Relaxed structures: Pt3Os on amorphous Al2O3

The learned potential PET-MAD made the oxide and the electrode by melting and quenching. DFT then relaxed the atoms toward forces of 0.1 eV/Å.

A periodic stack of oxide and electrode (Al58O87Os21Pt61), relaxed in r2SCAN:
227
Lattice="10.5 0 0 0 10.5 0 0 0 27.37" pbc="T T T"
Al 10.192 3.414 0.398
O 2.187 5.96 0.513
O 7.211 5.76 0.592
Al 0.552 6.418 0.654
O 4.613 1.687 1.113
O 1.48 3.276 1.097
O 9.407 1.944 1.168
O 4.391 4.599 1.216
O 6.999 0.223 1.326
O 6.828 3.281 1.342
O 10.146 5.016 1.328
O 2.869 9.612 1.311
Al 5.222 10.381 1.377
Al 10.259 0.398 1.561
Al 7.703 1.787 1.647
Al 7.596 9.027 1.684
O 5.811 8.627 1.831
Al 3.082 5.547 1.929
O 0.596 7.75 1.879
Al 5.166 3.17 1.968
O 1.188 1.053 2.295
Al 7.324 5.908 2.349
Al 2.166 8.384 2.38
O 9.253 9.656 2.364
O 3.404 7.179 2.625
O 8.133 7.48 2.566
Al 2.789 0.388 2.826
Al 1.63 2.872 2.811
O 4.563 0.06 3.074
Al 9.896 4.763 3.073
Al 5.064 7.639 3.096
Al 9.748 7.958 3.134
O 8.176 4.615 3.219
O 2.408 4.664 3.326
O 5.839 6.062 3.279
O 7.753 1.845 3.373
O 2.966 2.024 3.607
O 0.141 3.309 3.713
O 5.616 3.419 3.662
O 1.952 9.522 3.734
O 10.203 6.259 3.819
Al 7.42 3.393 4.306
O 5.144 8.518 4.609
Al 5.277 4.843 4.715
Al 5.251 10.283 4.702
Al 8.258 0.934 4.804
O 10.218 8.419 4.828
O 10.033 0.641 4.865
Al 2.687 5.162 5.063
Al 0.735 9.824 5.077
O 6.863 0.073 5.202
O 4.138 6.168 5.177
Al 10.357 2.386 5.272
Al 3.218 2.155 5.367
O 8.605 2.614 5.491
Al 10.367 6.754 5.509
O 3.811 3.808 5.565
O 6.789 4.54 5.587
O 3.987 0.583 5.734
O 1.522 2.378 5.825
O 1.425 6.035 5.872
Al 4.936 7.508 6.051
O 9.063 6.295 6.515
O 1.536 9.984 6.548
O 6.338 6.918 6.774
Al 7.457 5.628 6.864
O 3.989 8.554 7.038
Al 3.148 10.098 7.098
Pt 0.847 3.318 7.598
Pt 2.137 5.686 7.889
Pt 3.9 3.474 7.961
Pt 8.854 10.367 8.033
Pt 6.63 2.872 8.182
Pt 8.87 7.571 8.387
Pt 4.722 1.035 8.743
Pt 3.86 7.449 8.848
Pt 9.258 2.35 9.063
Pt 5.627 5.22 9.076
Pt 2.04 1.731 9.231
Pt 8.302 4.998 9.228
Pt 0.395 4.765 9.613
Os 7.143 0.791 9.678
Pt 0.067 9.546 9.693
Pt 2.887 9.733 9.704
Pt 5.427 9.278 10.046
Pt 1.407 7.357 10.132
Os 7.983 9.038 10.147
Pt 3.158 5.324 10.227
Os 4.174 2.928 10.453
Pt 6.796 3.375 10.796
Pt 6.574 6.943 10.775
Pt 9.332 6.821 11.062
Os 0.293 1.139 11.208
Os 1.807 3.296 11.404
Os 2.877 0.992 11.647
Os 8.407 1.496 11.613
Pt 9.691 3.736 11.732
Pt 3.964 7.481 11.894
Os 1.479 9.388 11.867
Pt 5.571 1.175 11.96
Pt 5.113 4.975 12.044
Pt 1.116 5.727 12.198
Pt 9.329 9.46 12.294
Pt 6.511 9.033 12.482
Pt 7.459 6.034 13.116
Pt 3.73 2.884 13.248
Pt 4.018 9.826 13.345
Pt 7.619 3.332 13.375
Os 9.818 6.962 13.615
Pt 1.226 0.853 13.695
Pt 7.677 0.595 13.841
Os 1.15 3.55 13.783
Os 3.224 5.584 13.785
Pt 1.967 7.85 13.81
Pt 5.259 7.398 14.524
Pt 7.853 8.377 14.677
Pt 9.596 2.24 14.815
Pt 5.55 4.739 14.786
Pt 10.437 9.205 14.777
Pt 5.772 2.084 14.937
Os 0.918 5.7 15.09
Pt 8.827 4.849 15.244
Pt 3.257 1.172 15.511
Pt 5.888 9.978 15.572
Os 3.493 9.039 15.746
Pt 3.041 3.875 15.763
Os 3.069 6.631 16.1
Pt 0.751 0.711 16.314
Os 7.068 6.478 16.271
Os 9.598 7.175 16.267
Pt 8.617 10.487 16.27
Pt 0.581 3.434 16.686
Pt 7.136 3.488 16.982
Pt 1.346 8.486 17.064
Os 4.754 2.488 17.273
Os 4.274 0.09 17.634
Pt 5.084 5.125 17.557
Pt 5.177 7.996 17.61
Os 0.881 5.865 17.676
Pt 6.745 0.962 17.901
Pt 9.315 1.916 18.016
Pt 9.194 4.571 18.319
Pt 7.638 8.868 18.251
Pt 2.75 3.677 18.375
Pt 10.105 9.884 18.476
Pt 2.056 1.036 18.59
Os 7.231 6.342 18.627
Pt 3.116 6.415 18.755
Os 9.554 7.172 18.796
Pt 2.91 9.019 19.028
O 2.887 3.573 20.411
O 7.112 5.244 20.544
Al 8.697 4.359 20.691
Al 1.863 2.207 20.922
O 9.427 7.912 20.883
O 3.76 8.78 20.9
O 6.834 10.125 21.015
Al 2.565 5.182 21.064
O 8.404 2.631 21.161
O 0.436 3.273 21.241
Al 7.804 8.581 21.152
O 1.645 6.789 21.349
O 6.208 7.724 21.425
O 0.739 0.829 21.529
Al 5.874 5.985 21.527
Al 5.3 9.315 21.514
Al 7.295 1.278 21.613
O 4.173 5.656 21.648
O 9.673 5.341 21.931
Al 10.459 6.946 21.947
Al 9.885 1.905 21.979
Al 2.853 7.898 22.113
O 5.87 1.909 22.236
O 2.913 1.663 22.44
O 8.715 0.612 22.589
Al 1.787 0.367 22.849
O 2.038 4.708 22.797
O 1.826 9.111 22.83
Al 0.332 4.243 22.87
O 7.948 8.495 23.036
O 4.771 9.857 23.04
Al 4.476 2.066 23.196
O 6.421 5.799 23.268
O 10.291 2.689 23.526
O 3.546 7.149 23.539
Al 3.53 5.28 23.557
O 4.644 3.816 23.662
O 0.167 7.322 23.729
Al 6.882 7.394 23.926
Al 8.535 9.945 23.883
Al 6.263 4.28 24.231
O 7.646 3.186 24.321
Al 1.039 8.84 24.413
O 1.086 0.209 24.468
O 10.128 4.881 24.55
Al 5.368 10.046 24.642
O 7.084 0.011 24.737
O 4.677 1.242 24.807
O 5.62 8.222 24.91
Al 9.492 3.259 25.027
Al 9.684 6.481 25.002
O 9.696 9.192 25.008
Al 7.467 1.65 25.23
O 3.418 5.604 25.322
O 7.904 6.803 25.281
Al 3.929 7.36 25.326
O 9.173 1.398 25.46
O 2.536 8.626 25.698
Al 0.346 0.91 25.919
O 5.997 4.684 25.95
O 0.558 2.785 26.225
O 3.731 3.21 26.494
Al 4.81 1.728 26.576
O 6.529 2.187 26.562
O 10.27 7.156 26.606
O 2.124 0.918 26.722
O 8.834 3.85 26.672
Al 4.333 5.012 26.716
Al 9.442 8.778 26.692
O 4.924 6.851 26.849
Al 6.74 7.045 26.787
Al 2.949 9.887 26.923
O 4.707 10.287 26.854
Al 2.179 2.657 26.985
Al 7.157 4.053 27.146
O 10.385 10.173 27.292
O 7.842 8.456 27.35

A periodic stack of oxide and electrode (Al58O87Os21Pt61), relaxed in r2SCAN:
227
Lattice="10.5 0 0 0 10.5 0 0 0 28.0952" pbc="T T T"
O 6.585 3.956 0.189
Al 3.025 6.588 0.246
O 3.938 4.871 0.299
O 4.395 1.971 0.43
O 9.224 4.983 0.359
Al 6.165 2.297 0.537
O 6.54 6.436 0.519
Al 3.21 3.303 0.637
O 1.455 6.075 0.717
Al 3.95 0.238 0.801
O 2.155 0.181 0.959
O 10.102 8.831 1.013
Al 7.631 5.155 1.095
Al 5.961 8.1 1.172
Al 1.385 8.987 1.221
O 10.474 1.651 1.406
Al 10.455 5.713 1.413
O 4.275 7.33 1.467
O 5.282 9.998 1.707
O 6.454 1.943 2.225
O 8.303 10.273 2.246
O 2.638 3.057 2.301
O 9.272 6.721 2.31
Al 0.847 2.835 2.464
O 0.416 4.53 2.626
O 6.986 8.088 2.582
Al 6.63 0.172 2.732
O 7.62 4.603 2.74
O 2.067 8.343 2.754
Al 8.936 8.568 2.758
Al 9.586 0.823 3.042
Al 3.502 7.237 3.073
O 2.887 5.624 3.481
Al 6.943 3.135 3.562
O 10.316 9.641 3.562
O 0.393 1.85 3.833
Al 3.282 3.906 3.793
Al 8.348 6.008 3.774
O 8.262 1.826 3.931
O 4.94 3.324 4.126
Al 1.022 5.401 4.199
Al 1.167 8.756 4.274
O 6.382 9.973 4.315
O 8.549 7.789 4.421
O 4.54 7.885 4.365
Al 6.465 8.074 4.37
O 6.648 6.227 4.586
O 9.74 5.341 4.705
O 1.759 3.853 4.873
O 1.17 7.085 4.94
O 7.377 3.732 5.266
O 2.361 9.531 5.335
Al 0.732 2.451 5.457
Al 8.127 2.091 5.736
Al 3.756 8.506 5.83
O 3.339 1.891 5.934
Al 4.901 2.683 5.864
Al 6.601 5.154 5.981
O 6.306 1.597 6.111
Al 6.52 10.274 6.086
O 9.694 3.047 6.207
Al 8.513 7.71 6.215
O 6.929 8.485 6.244
O 8.461 0.369 6.267
O 0.804 0.892 6.313
Al 9.525 4.826 6.378
Al 2.572 0.438 6.521
O 4.677 9.855 6.502
O 5.151 4.331 6.619
O 10.137 8.467 6.565
O 8.127 5.94 6.739
Al 1.123 7.169 6.838
O 2.943 7.357 6.9
Al 10.006 10.297 6.943
O 0.439 5.54 7.166
Pt 4.583 9.912 8.627
Pt 4.512 4.246 8.653
Pt 3.989 7.289 8.793
Pt 5.877 1.785 8.871
Pt 0.531 4.122 8.857
Pt 1.962 10.178 8.867
Pt 6.715 7.136 9.028
Pt 3.219 1.87 9.241
Pt 8.546 1.934 9.17
Pt 9.845 10.077 9.311
Pt 1.289 7.771 9.436
Pt 7.176 9.947 9.442
Pt 9.176 7.637 9.614
Pt 6.987 4.165 9.693
Pt 0.605 1.826 10.111
Pt 2.562 5.418 10.147
Os 5.122 5.876 10.681
Os 5.264 8.489 10.695
Os 9.247 3.713 10.809
Os 4.728 0.383 10.942
Pt 0.041 5.89 10.97
Pt 4.28 3.344 11.112
Pt 7.892 5.976 11.35
Pt 6.59 2.096 11.505
Pt 8.736 0.555 11.686
Pt 0.739 9.867 11.676
Pt 7.758 8.544 11.79
Pt 1.326 3.689 11.885
Pt 2.02 7.41 12.02
Pt 2.706 1.257 12.134
Os 3.809 9.203 12.748
Pt 6.227 4.521 12.813
Pt 3.493 5.256 12.751
Os 8.615 2.986 12.903
Os 0.21 1.561 13.027
Pt 5.499 7.15 12.991
Pt 6.219 10.359 13.084
Pt 9.986 7.679 13.165
Pt 4.794 2.305 13.622
Pt 8.782 5.364 13.898
Pt 1.052 5.316 14.049
Os 1.52 9.058 13.99
Pt 2.212 2.84 14.302
Pt 8.553 0.57 14.36
Os 3.116 7.223 14.494
Pt 7.807 8.462 14.479
Pt 3.281 0.358 14.768
Os 5.025 8.845 15.046
Pt 10.128 3.112 15.106
Pt 6.698 3.346 15.161
Pt 6.521 6.106 15.167
Pt 4.172 4.724 15.252
Pt 0.559 0.505 15.459
Pt 5.91 0.783 15.748
Pt 0.548 7.33 15.694
Os 2.639 8.943 16.448
Pt 3.571 2.361 16.531
Pt 8.571 4.74 16.546
Pt 1.776 4.529 16.632
Os 8.634 9.816 16.64
Os 8.249 1.896 16.679
Os 4.428 6.939 16.82
Os 6.815 8.032 16.831
Os 4.913 9.451 17.526
Os 0.044 2.787 17.613
Pt 9.127 7.277 17.62
Os 0.41 9.24 17.555
Os 5.989 2.817 17.696
Os 1.688 0.972 17.861
Os 4.133 4.551 17.884
Pt 6.586 5.767 18.053
Pt 1.732 6.936 18.058
Pt 6.907 0.407 18.422
Pt 10.366 5.139 18.524
Pt 9.632 0.697 18.707
Pt 4.201 1.163 18.696
Pt 8.287 3.215 18.916
Pt 2.089 3.549 19.133
Pt 2.757 9.264 19.052
Pt 4.084 6.692 19.364
Pt 6.485 8.286 19.393
Pt 5.741 4.054 19.861
Al 10.419 1.472 20.877
O 0.88 2.931 20.878
O 3.568 9.468 21.07
Al 5.301 9.225 21.32
O 0.683 10.486 21.501
O 4.144 6.425 21.63
O 6.539 7.773 21.556
O 6.18 4.431 21.794
O 9.474 8.368 21.759
O 1.077 5.832 21.966
Al 2.184 9.869 22.037
O 9.246 1.26 22.187
Al 0.696 4.046 22.229
Al 5.812 6.135 22.154
Al 0.198 7.289 22.396
Al 2.855 5.673 22.529
Al 9.656 10.065 22.623
O 6.829 1.862 22.723
O 1.64 8.312 22.735
O 2.384 3.986 22.845
O 5.432 10.094 22.819
Al 8.045 7.824 22.857
O 9.794 3.683 23.123
Al 8.463 2.551 23.337
Al 5.845 3.248 23.252
O 8.049 9.51 23.388
O 2.625 0.33 23.482
O 6.889 6.557 23.581
Al 6.956 0.359 23.729
O 4.657 4.594 23.791
O 9.6 6.98 23.774
O 4.507 2.046 24.038
Al 4.361 0.179 24.123
O 3.049 6.49 24.121
Al 3.273 3.288 24.203
O 7.274 3.766 24.22
O 0.051 10.223 24.248
Al 2.312 8.034 24.32
Al 1.389 0.801 24.697
O 8.242 1.331 24.719
O 1.686 2.488 24.896
Al 7.161 5.353 24.862
O 3.502 9.132 25.023
O 5.895 10.478 25.191
Al 4.129 5.633 25.271
Al 10.039 6.716 25.499
O 1.016 7.946 25.46
O 3.143 4.251 25.773
O 8.537 5.637 25.877
Al 10.467 9.437 25.882
O 5.773 5.427 25.98
O 0.445 5.107 26.121
Al 1.53 3.713 26.18
O 1.234 0.251 26.448
Al 8.496 1.459 26.414
O 9.38 8.087 26.496
O 3.877 6.892 26.722
Al 3.443 8.653 26.71
O 9.591 2.751 26.756
Al 9.425 4.455 26.791
Al 6.138 10.241 26.895
O 9.294 10.49 26.991
O 6.935 1.283 27.398
O 4.457 9.928 27.387
O 1.785 2.824 27.749
Al 5.525 5.312 27.699
O 6.99 8.995 27.896
Al 8.803 9.028 27.872
Al 0.958 1.205 28.031
O 2.339 8.328 28.013

A periodic stack of oxide and electrode (Al58O87Os21Pt61), relaxed in r2SCAN:
227
Lattice="10.5 0 0 0 10.5 0 0 0 27.9716" pbc="T T T"
O 4.196 5.383 0.067
O 0.021 7.513 0.131
O 4.862 2.578 0.215
O 7.033 4.358 0.325
O 6.175 0.023 0.447
O 7.659 8.327 0.484
O 0.659 1.749 0.6
Al 5.374 4.227 0.623
Al 0.837 3.542 0.668
Al 2.655 5.419 0.939
Al 5.938 1.481 1.222
O 4.557 8.452 1.225
O 0.925 9.66 1.288
Al 8.203 3.79 1.442
O 9.893 4.051 1.431
O 2.427 3.764 1.561
O 7.629 2.06 1.767
O 1.884 6.662 1.948
Al 0.559 7.984 1.885
Al 1.098 0.754 2.023
Al 7.808 8.155 2.21
O 5.044 4.362 2.389
O 9.387 7.337 2.478
O 4.961 1.691 2.703
Al 3.544 2.982 2.711
O 6.396 7.196 2.747
Al 8.432 0.907 2.821
O 2.561 1.237 2.804
O 7.939 4.846 2.889
Al 4.761 8.027 2.903
O 10.196 0.914 3.092
O 7.795 9.74 3.053
Al 6.263 5.428 3.154
Al 9.388 5.765 3.382
Al 3.99 0.55 3.65
Al 2.036 6.55 3.751
O 3.853 6.752 3.806
O 1.072 8.138 3.842
O 0.526 5.336 3.971
O 4.598 9.439 4.035
O 2.858 3.683 4.23
O 8.193 1.278 4.559
Al 10.171 0.932 4.91
O 6.352 5.625 4.855
Al 7.733 9.851 4.936
O 9.055 6.42 5.074
O 3.8 1.32 5.181
O 5.678 2.999 5.32
Al 1.334 3.725 5.34
Al 0.562 9.008 5.316
O 9.481 9.784 5.269
O 10.418 2.562 5.435
O 6.931 8.39 5.448
O 2.127 6.163 5.533
O 1.276 0.12 5.58
Al 3.925 3.14 5.621
Al 6.938 1.88 5.707
Al 0.274 6.186 5.728
Al 3.898 6.353 5.701
Al 7.427 6.771 5.71
O 6.395 0.2 5.862
Al 5.149 9.306 5.954
Al 6.234 4.474 6.246
O 7.819 3.291 6.42
O 4.403 4.776 6.356
O 4.517 7.759 6.416
Al 2.638 0.929 6.473
O 2.361 2.764 6.52
O 0.232 4.655 6.538
O 0.392 7.786 6.597
Al 9.545 3.324 6.899
O 7.014 5.855 7.126
O 3.855 10.213 7.11
Os 0.246 7.947 8.549
Pt 4.134 2.557 8.78
Pt 6.84 2.345 8.909
Pt 9.653 1.975 9.038
Pt 7.305 5.229 8.985
Pt 2.071 4.369 9.103
Pt 9.881 4.737 9.071
Os 3.704 10.37 9.097
Pt 3.064 7.695 9.16
Pt 9.191 9.81 9.323
Pt 6.504 10.218 9.287
Os 1.769 1.585 9.472
Os 1.397 9.571 9.804
Pt 8.853 7.141 10.039
Pt 5.585 6.845 10.347
Pt 5.495 4.079 10.592
Pt 0.931 6.424 10.558
Os 3.404 5.738 10.803
Os 5.171 1.402 10.925
Pt 8.271 3.768 10.855
Pt 7.906 1.038 11.141
Os 0.459 3.31 11.076
Os 3.096 3.149 11.173
Pt 4.93 9.23 11.166
Pt 0.085 0.746 11.413
Pt 2.764 0.46 11.68
Pt 10.27 8.621 11.846
Pt 7.561 8.737 11.771
Pt 2.575 8.192 12.005
Pt 6.969 5.652 12.368
Pt 9.684 5.337 12.579
Os 6.703 2.857 12.755
Pt 1.803 4.976 12.773
Pt 4.46 4.86 12.993
Os 6.253 0.275 13.051
Os 9.309 2.588 13.052
Pt 1.492 2.268 13.304
Os 8.929 0.013 13.358
Pt 4.231 2.107 13.421
Pt 5.592 7.786 13.399
Os 1.058 10.008 13.713
Pt 3.816 9.874 13.921
Pt 0.546 7.244 13.972
Pt 8.238 7.179 14.146
Pt 3.249 6.782 14.355
Os 8.069 4.444 14.525
Os 0.125 4.018 14.829
Pt 7.554 1.687 14.956
Os 2.872 3.832 15.072
Os 10.222 1.331 15.173
Pt 5.613 3.884 15.152
Pt 7.17 9.477 15.167
Pt 2.384 1.132 15.596
Pt 9.854 9.156 15.561
Pt 5.052 0.982 15.8
Pt 1.958 8.793 15.841
Pt 4.722 8.36 15.954
Pt 1.507 5.919 16.216
Pt 6.693 6.077 16.191
Pt 9.391 6.014 16.297
Os 4.099 5.572 16.618
Pt 8.966 3.134 16.724
Pt 1.225 3.135 17.037
Os 8.572 0.462 17.074
Os 4.05 3.086 17.198
Pt 7.991 8.173 17.366
Pt 0.719 0.238 17.589
Pt 6.488 2.193 17.762
Os 0.287 7.909 17.756
Pt 3.327 10.003 17.82
Pt 6.005 10.044 17.831
Pt 2.822 7.432 18.104
Pt 5.487 7.376 18.288
Pt 5.653 4.652 18.5
Pt 0.289 5.234 18.532
Pt 8.157 4.645 18.71
Pt 2.709 1.812 18.809
Pt 2.945 4.795 18.833
Pt 8.92 1.888 19.114
Pt 9.403 9.684 19.199
Pt 9.031 6.967 19.444
Pt 7.045 8.795 19.928
Al 7.832 3.798 20.934
O 2.436 4.987 20.935
O 9.266 2.836 21.047
O 1.445 7.67 21.233
Al 2.839 6.651 21.348
O 5.925 10.05 21.28
O 1.253 2.16 21.64
O 6.472 2.711 21.646
O 4.402 7.475 21.623
O 3.058 10.084 21.752
O 3.629 2.583 21.902
Al 9.055 6.678 21.883
Al 1.482 9.22 21.916
O 0.134 10.344 21.886
Al 2.132 3.653 21.978
Al 4.614 9.164 22.049
Al 6.708 0.929 22.054
Al 10.044 1.681 22.096
O 7.982 5.215 22.091
O 8.399 0.732 22.347
Al 2.612 1.19 22.293
O 8.437 8.222 22.386
Al 5.041 3.375 22.478
O 5.22 5.114 22.633
Al 9.167 9.71 22.755
O 2.795 6.437 23.176
O 10.152 6.35 23.3
Al 6.824 5.14 23.407
Al 4.595 6.759 23.482
O 5.948 0.788 23.643
Al 1.272 7.06 23.73
O 1.36 8.807 23.655
O 10.159 2.429 23.765
O 2.059 3.801 23.781
O 4.767 8.759 23.803
O 2.051 0.914 23.946
O 4.796 3.173 24.243
O 7.245 3.613 24.197
O 6.463 6.661 24.179
O 9.636 9.975 24.444
Al 6.183 2.143 24.832
Al 1.306 2.377 24.762
Al 8.84 3.028 24.795
Al 0.931 10.171 24.789
Al 3.451 4.106 24.899
Al 5.353 10.034 25.029
Al 9.734 6.03 25.055
O 4.088 5.751 25.235
O 0.869 6.601 25.41
O 7.897 1.667 25.527
Al 7.016 7.616 25.529
O 7.06 9.419 25.495
O 9.488 4.428 25.55
Al 8.512 0.027 25.709
O 0.519 1.243 25.892
O 5.094 1.162 25.888
O 8.715 7.264 25.944
O 2.76 2.914 26.054
O 1.418 9.404 26.333
O 4.561 9.23 26.483
Al 4.332 6.606 26.758
O 5.943 7.269 26.882
Al 3.809 1.731 26.955
Al 1.201 6.717 27.086
Al 2.978 9.256 27.196
O 9.429 10.013 27.152
O 2.813 7.416 27.297
Al 0.731 0.301 27.397
Al 9.098 8.286 27.437
O 2.791 0.476 27.664
O 1.376 5.063 27.713
Al 5.801 8.887 27.968

A periodic stack of oxide and electrode (Al58O87Os21Pt61), relaxed in r2SCAN:
227
Lattice="10.5 0 0 0 10.5 0 0 0 28.1766" pbc="T T T"
O 1.866 1.21 0.117
Al 1.542 8.205 0.141
O 7.23 1.706 0.222
O 8.017 9.537 0.192
Al 3.765 1.261 0.434
O 4.71 2.776 0.533
Al 2.116 5.486 0.643
O 5.084 10.464 0.611
Al 9.284 5.142 0.656
O 5.725 7.487 0.653
Al 4.518 8.817 0.826
Al 6.83 0.149 0.904
Al 9.712 9.608 1.02
O 0.485 4.979 1.057
Al 6.415 3.125 1.227
O 8.745 3.509 1.187
O 8.284 6.394 1.182
O 9.809 0.809 1.435
O 2.287 7.081 1.39
O 1.078 9.406 1.518
Al 1.263 0.862 1.822
Al 6.743 6.487 1.869
O 5.889 4.852 2.019
O 3.084 1.334 2.185
O 2.66 4.592 2.235
Al 9.138 2.154 2.425
O 9.31 8.822 2.534
O 3.949 8.914 2.492
O 0.578 2.513 2.625
Al 0.951 4.226 2.633
O 6.628 9.88 2.59
O 7.198 2.178 2.705
Al 4.306 4.799 2.865
Al 2.93 7.539 2.951
O 6.924 7.392 3.439
Al 0.375 9.088 3.432
O 4.235 6.456 3.479
O 1.09 0.188 3.596
Al 7.907 9.02 3.619
Al 5.082 9.688 3.626
Al 3.633 2.005 3.707
O 10.478 4.822 3.882
O 1.58 7.862 4.021
O 4.934 0.871 4.098
O 4.502 3.549 4.074
Al 6.661 1.397 4.204
O 9.398 1.659 4.253
Al 0.698 1.678 4.43
Al 5.574 7.048 4.584
O 2.262 2.488 4.732
O 7.526 10.451 4.849
O 9.573 9.101 4.86
O 5.049 8.631 5.004
O 6.544 2.613 5.457
O 5.825 5.583 5.504
Al 9.128 0.382 5.611
Al 10.199 4.957 5.559
O 2.253 5.545 5.581
Al 1.604 7.135 5.704
Al 5.266 3.87 5.804
Al 2.311 3.856 5.956
O 8.551 4.618 6.095
O 10.409 6.671 6.06
O 0.494 0.836 6.177
O 7.693 7.364 6.294
Al 9.294 8.006 6.282
O 0.556 3.543 6.35
Al 7.762 3.104 6.62
Al 7.202 5.709 6.679
O 1.873 8.547 6.699
O 3.823 3.563 6.78
O 8.787 1.728 6.887
O 9.712 9.423 7.261
Al 0.966 9.918 7.29
O 6.493 4.122 7.363
Al 10.494 2.178 7.463
Pt 5.175 8.782 7.836
Pt 7.176 7.276 8.705
Pt 6.898 0.321 8.831
Pt 4.086 0.464 8.91
Pt 3.84 4 8.945
Pt 2.684 8.589 8.98
Pt 1.357 3.19 9.338
Pt 9.428 4.113 9.269
Pt 1.847 5.888 9.305
Pt 4.498 6.569 9.336
Pt 9.081 9.348 9.304
Pt 1.427 0.513 9.427
Pt 6.895 4.695 9.45
Pt 9.68 6.705 9.361
Pt 5.71 2.403 9.855
Pt 9.53 1.481 9.955
Os 5.54 9.24 10.34
Pt 0.766 8.653 10.838
Pt 3.306 1.948 11.047
Os 6.333 6.922 11.149
Pt 4.944 4.654 11.331
Os 3.211 9.815 11.28
Os 7.772 10.389 11.261
Os 8.39 5.359 11.487
Os 8.695 7.981 11.516
Pt 7.702 2.521 11.617
Pt 0.379 6.016 11.645
Pt 2.995 7.185 11.578
Os 10.329 3.387 11.663
Pt 2.394 4.303 11.688
Os 5.5 0.807 11.92
Pt 1.279 1.031 12.458
Os 6.261 8.859 12.748
Pt 9.732 9.995 12.97
Pt 4.473 2.828 13.367
Pt 6.748 4.264 13.354
Pt 4.886 6.582 13.36
Pt 1.931 8.847 13.424
Os 7.617 6.717 13.602
Pt 9.389 2.144 13.733
Os 9.503 4.766 13.718
Pt 10.12 7.466 13.686
Os 1.226 3.406 13.816
Pt 2.176 5.913 13.831
Pt 4.251 10.046 13.806
Pt 7.212 0.637 13.851
Pt 2.66 1.364 14.935
Pt 8.373 9.007 15.196
Os 6.215 2.695 15.364
Pt 5.814 8.189 15.351
Pt 3.225 3.965 15.499
Pt 0.474 9.996 15.526
Pt 6.492 5.582 15.797
Os 0.675 4.795 15.883
Pt 3.807 6.442 15.926
Os 9.12 6.479 15.907
Pt 1.165 7.426 15.86
Pt 0.336 2.14 15.981
Pt 8.612 3.854 16.036
Pt 5.65 0.224 16.063
Pt 3.142 9.307 16.075
Pt 8.27 1.123 16.184
Os 4.264 2.195 16.935
Os 9.675 8.587 17.432
Os 7.446 7.526 17.573
Os 6.331 3.548 17.719
Pt 2.418 5.04 17.996
Pt 10.217 0.58 18.135
Pt 5.253 8.799 18.072
Pt 1.931 2.36 18.185
Pt 5.163 5.868 18.234
Pt 10.331 3.864 18.259
Os 8.084 5.38 18.316
Pt 0.233 6.503 18.324
Pt 2.925 7.602 18.273
Pt 7.666 9.982 18.339
Pt 3.186 0.055 18.489
Pt 8.263 2.312 18.724
Pt 5.758 1.198 18.801
Pt 4.218 3.374 19.196
Pt 0.936 9.073 19.259
Os 1.357 0.913 20.094
O 8.679 5.355 20.25
Al 9.811 3.884 20.739
Al 9.835 6.622 20.852
O 0.623 7.819 21.098
O 0.196 2.259 21.23
O 3.978 3.599 21.334
O 0.363 5.163 21.573
O 2.431 0.854 21.915
O 8.592 7.532 21.888
O 6.472 5.62 21.983
O 8.643 0.255 22.066
O 8.6 3.38 22.116
Al 4.927 4.79 22.208
Al 3.038 2.477 22.265
Al 9.386 1.76 22.35
Al 1.794 5.259 22.635
O 3.552 5.868 22.614
Al 1.202 8.231 22.634
Al 8.829 9.165 22.626
O 2.863 8.797 22.795
Al 7.435 4.408 22.92
Al 7.155 7.018 22.97
Al 3.428 10.474 23.14
O 2.159 3.617 23.311
O 5.875 3.665 23.389
O 10.461 9.169 23.439
O 4.016 1.687 23.556
O 1.408 6.734 23.602
Al 3.692 7.372 23.624
O 5.467 7.489 23.588
O 7.53 8.73 23.771
O 9.684 1.852 24.113
O 7.924 5.699 24.098
O 4.514 9.882 24.394
Al 5.422 2.323 24.506
Al 5.976 8.918 24.55
O 6.819 1.381 24.906
Al 2.785 3.514 25.038
O 10.377 4.79 25.041
Al 0.039 9.128 25.205
Al 8.475 1.087 25.276
Al 10.349 3.04 25.313
O 2.538 5.202 25.311
Al 1.016 6.185 25.369
O 3.344 7.694 25.354
O 10.13 7.357 25.476
O 1.512 2.468 25.726
O 4.422 3.238 25.718
Al 8.873 5.92 25.658
O 9.026 9.936 25.747
O 1.481 9.979 25.702
Al 3.841 9.37 26.13
O 5.642 8.736 26.3
O 9.151 2.288 26.428
O 5.147 5.899 26.51
Al 3.382 6.248 26.491
O 7.806 7.21 26.524
Al 1.956 0.933 26.577
O 3.683 0.62 26.679
Al 8.686 8.659 27.009
O 8.986 4.824 27.112
Al 6.139 7.193 27.081
O 1.639 6.649 27.167
Al 4.91 4.084 27.317
Al 8.172 3.118 27.633
O 6.626 4.008 27.736
O 3.39 4.923 27.801
O 10.308 8.632 27.768
O 3.243 8.708 27.774
